Relaxed point defects in Zn3Te2Se (Cc)

Each is one defect in a periodic cell, named by the atoms that it adds and removes. Nearby atoms may have rearranged, and its site needn't be the most stable one. Unless it was free, the lattice is the bulk crystal's, which may come from another functional.

One interstitial Li atom (LiSe12Te24Zn36), relaxed in r2SCAN+rVV10 with the lattice free:
73
Lattice="-0.0017 -12.6493 -0.0027 8.4692 -6.322 6.8636 -4.8716 -12.6471 13.7896" pbc="T T T"
Li 1.192 -13.703 1.759
Zn 2.429 -7.274 3.419
Zn 2.579 -11.567 3.565
Zn -1.227 -9.618 3.553
Zn -1.062 -5.279 3.562
Zn 2.418 -3.315 3.566
Te 4.901 -15.772 4.348
Te 4.904 -7.397 4.345
Te 1.248 -13.715 4.434
Se 4.898 -11.642 4.354
Te 1.262 -9.447 4.363
Se 1.26 -5.318 4.372
Zn 4.835 -11.704 6.84
Zn 1.21 -18.034 6.858
Zn 8.434 -9.425 6.911
Zn -2.453 -15.686 7.003
Zn 4.825 -15.688 6.971
Zn 1.197 -9.357 6.989
Zn -2.277 -7.386 7.002
Zn 4.924 -7.388 6.962
Zn 1.352 -13.711 7.119
Te 3.679 -17.904 7.806
Te 0.039 -15.865 7.812
Te 7.313 -15.842 7.792
Se 3.692 -13.668 7.813
Te 0.034 -11.572 7.817
Te 7.303 -11.603 7.796
Te 3.684 -9.536 7.806
Se 0.048 -7.343 7.809
Se 7.311 -7.344 7.786
Zn -0.005 -19.926 10.287
Zn 7.192 -19.926 10.333
Zn 3.63 -13.599 10.304
Zn -3.503 -17.931 10.434
Zn 3.76 -17.918 10.437
Zn -0.021 -15.946 10.436
Zn 0.14 -11.594 10.446
Zn -3.664 -9.611 10.432
Zn 3.601 -9.618 10.431
Te -1.173 -22.099 11.237
Te 6.09 -22.119 11.242
Te 2.457 -20.045 11.246
Se -1.176 -17.966 11.242
Te 2.464 -15.773 11.243
Te -1.178 -13.721 11.247
Te 6.098 -13.72 11.239
Se 2.461 -11.639 11.25
Se 6.084 -17.946 11.25
Zn 2.409 -24.356 13.729
Zn -1.179 -18.105 13.704
Zn 6.03 -18.024 13.739
Zn -1.19 -21.915 13.838
Zn -4.724 -20.037 13.88
Zn 2.558 -20.032 13.872
Zn 2.397 -15.678 13.862
Zn -1.052 -13.709 13.858
Te -2.36 -24.184 14.678
Te 4.876 -24.236 14.675
Te 1.259 -22.176 14.692
Se -2.404 -19.981 14.715
Se 4.878 -19.989 14.685
Te 1.251 -17.903 14.69
Te -2.368 -15.892 14.689
Te 4.882 -15.844 14.678
Se 1.247 -13.664 14.698
Zn 1.19 -26.246 17.18
Zn 4.823 -19.92 17.168
Zn 1.168 -22.272 17.313
Zn 1.326 -17.911 17.317
Te 3.656 -26.368 18.124
Te 3.665 -22.104 18.102
Se 3.657 -17.956 18.11
Zn 3.58 -30.622 20.57

One interstitial C atom (CSe12Te24Zn36, net moment 2 μB), relaxed in r2SCAN+rVV10 with the lattice free:
73
Lattice="0.0018 -12.5324 -0.0041 8.5136 -6.2652 6.836 -4.9451 -12.5272 13.8001" pbc="T T T"
Zn 0.013 -3.011 0.107
Zn -1.198 -13.477 3.426
Zn 2.454 -7.215 3.361
Zn 2.626 -11.555 3.515
Zn 2.464 -3.212 3.507
Zn -1.211 -9.553 3.554
Zn -1.051 -5.201 3.562
Te 1.313 -9.411 4.235
Se 1.308 -5.232 4.247
Te 4.949 -15.627 4.324
Se 4.945 -11.546 4.33
Te 1.259 -13.6 4.39
Te 4.912 -7.331 4.351
Zn 1.419 -18.007 6.688
Zn 4.912 -11.631 6.817
Zn 1.402 -9.142 6.817
Zn 4.9 -15.501 6.945
Zn -2.392 -11.588 6.878
Zn -2.404 -15.553 7.003
Zn 1.315 -13.589 7.029
Zn 5.068 -7.312 6.983
C 0.803 -7.292 7.22
Te 0.096 -15.832 7.747
Te 0.094 -11.352 7.746
Te 3.791 -17.711 7.789
Te 7.377 -15.696 7.763
Se 3.682 -13.538 7.785
Te 7.371 -11.488 7.766
Te 3.797 -9.467 7.783
Se 7.384 -7.272 7.784
Se -0.65 -19.73 8.308
Zn -3.677 -13.472 10.313
Zn 3.662 -13.478 10.268
Zn 3.79 -17.736 10.411
Zn -0.019 -15.816 10.362
Zn 0.141 -11.475 10.363
Zn 3.626 -9.549 10.396
Zn -3.565 -17.738 10.474
Zn -3.721 -9.532 10.465
Zn -0.096 -19.738 10.722
Te 6.117 -21.892 11.214
Te 2.461 -19.863 11.228
Se 6.118 -17.803 11.224
Te 2.453 -15.626 11.227
Te -1.184 -13.596 11.183
Te 6.137 -13.595 11.221
Se 2.449 -11.537 11.227
Te -1.249 -21.982 11.343
Se -1.263 -17.71 11.365
Zn 2.308 -24.085 13.705
Zn -4.915 -24.122 13.772
Zn -1.294 -17.824 13.824
Zn 2.301 -15.573 13.845
Zn -1.102 -13.579 13.807
Zn 5.8 -13.581 13.794
Zn -1.31 -21.833 13.946
Zn -4.764 -19.846 13.901
Zn 2.589 -19.847 13.86
Te -2.444 -24.055 14.701
Te 4.748 -23.918 14.677
Te 1.189 -21.934 14.693
Se -2.448 -19.803 14.693
Se 4.922 -19.807 14.662
Te 1.189 -17.776 14.696
Te 4.767 -15.79 14.676
Te -2.442 -15.654 14.703
Se 1.199 -13.536 14.668
Zn 1.172 -26.008 17.152
Zn 1.146 -22.051 17.316
Zn 1.311 -17.766 17.325
Te 3.639 -26.122 18.107
Te 3.634 -21.875 18.123
Se 3.638 -17.807 18.127
